Relaxed structures: Zn0.4375Cd0.5625Se/Cd0.375Mg0.625S0.3125Se0.6875 on InP(001)

Each layer is strained to the substrate's lattice, and an alloy is one quasirandom cell.

A superlattice of the two layers (Cd23Mg15S6Se42Zn10), relaxed in r2SCAN:
96
Lattice="8.3226 0 0 0 8.3226 0 0 0 35.6615" pbc="T T T"
Zn 0.023 0.052 0.649
Zn 0.023 4.103 0.67
Cd 4.133 8.312 0.722
Cd 4.126 4.173 0.792
Se 6.384 4.164 2.135
Se 6.37 8.321 2.082
Se 1.948 0.095 2.175
Se 1.924 4.056 2.234
Zn 2.003 2.049 3.658
Cd 6.297 2.059 3.706
Cd 2.006 6.259 3.689
Cd 6.327 6.266 3.708
Se 4.025 2.075 5.053
Se 0.124 1.956 5.232
Se 4.161 6.239 5.198
Se 0.009 6.356 5.393
Cd 4.106 0.045 6.748
Cd 0.037 4.106 6.737
Cd 4.097 4.108 6.74
Zn 0.036 0.043 6.772
Se 6.349 0.123 8.163
Se 1.955 0.002 8.298
Se 6.24 4.045 8.269
Se 2.055 4.162 8.405
Zn 2.017 2.054 9.677
Zn 6.317 2.054 9.667
Zn 2.008 6.271 9.685
Cd 6.317 6.275 9.674
Se 4.165 2.038 10.876
Se 4.046 6.269 11.012
Se 0.005 2.071 11.125
Se 0.121 6.251 11.256
Zn 0.036 4.121 12.536
Cd 4.106 4.103 12.487
Zn 0.037 0.042 12.557
Cd 4.109 0.046 12.569
Se 6.346 0.011 13.941
Se 6.328 4.152 13.897
Se 1.98 4.028 14.045
Se 1.963 0.128 14.088
Cd 6.268 2.095 15.538
Cd 2.065 6.227 15.502
Cd 6.264 6.23 15.502
Zn 2.043 2.09 15.556
Se 4.053 2.086 16.999
Se 0.101 2.134 17.052
Se 4.167 6.249 17.092
Se 8.321 6.186 17.114
Mg 4.142 0.03 18.533
Mg 4.149 4.143 18.533
Cd 0.012 0.014 18.614
Mg 0.011 4.149 18.601
Se 2.094 4.218 20.045
Se 6.229 4.193 20.031
Se 2.157 8.289 20.135
Se 6.165 8.299 20.102
Cd 2.046 2.126 21.636
Mg 2.097 6.221 21.611
Mg 6.229 6.225 21.59
Cd 6.28 2.108 21.651
S 0.009 2.106 23.147
Se 4.165 6.15 23.095
Se 0.001 6.226 23.062
Se 4.156 2.156 23.199
Cd 0.06 0.043 24.618
Cd 4.118 8.286 24.623
Cd 0.007 4.13 24.689
Mg 4.163 4.182 24.714
S 2.153 4.149 26.1
S 6.178 4.146 26.094
S 2.092 0.017 26.16
Se 6.246 0.018 26.161
Mg 2.115 6.23 27.407
Mg 2.173 2.098 27.474
Mg 6.158 2.165 27.538
Mg 6.219 6.161 27.468
Se 0.021 6.156 28.836
Se 0.019 2.154 28.855
S 4.152 2.102 28.959
Se 4.151 6.233 28.954
Cd 8.321 8.307 30.346
Mg 4.17 0.068 30.356
Mg 4.157 4.105 30.394
Mg 0.014 4.164 30.4
Se 2.071 4.208 31.87
Se 6.263 4.212 31.862
Se 2.124 8.291 31.892
Se 6.207 8.282 31.909
Cd 1.968 2.096 33.436
Cd 6.367 2.101 33.441
Mg 2.049 6.241 33.401
Mg 6.294 6.231 33.43
Se 4.155 6.218 34.805
Se 4.164 2.103 34.861
Se 0.03 6.235 34.989
S 0.01 2.086 35.063
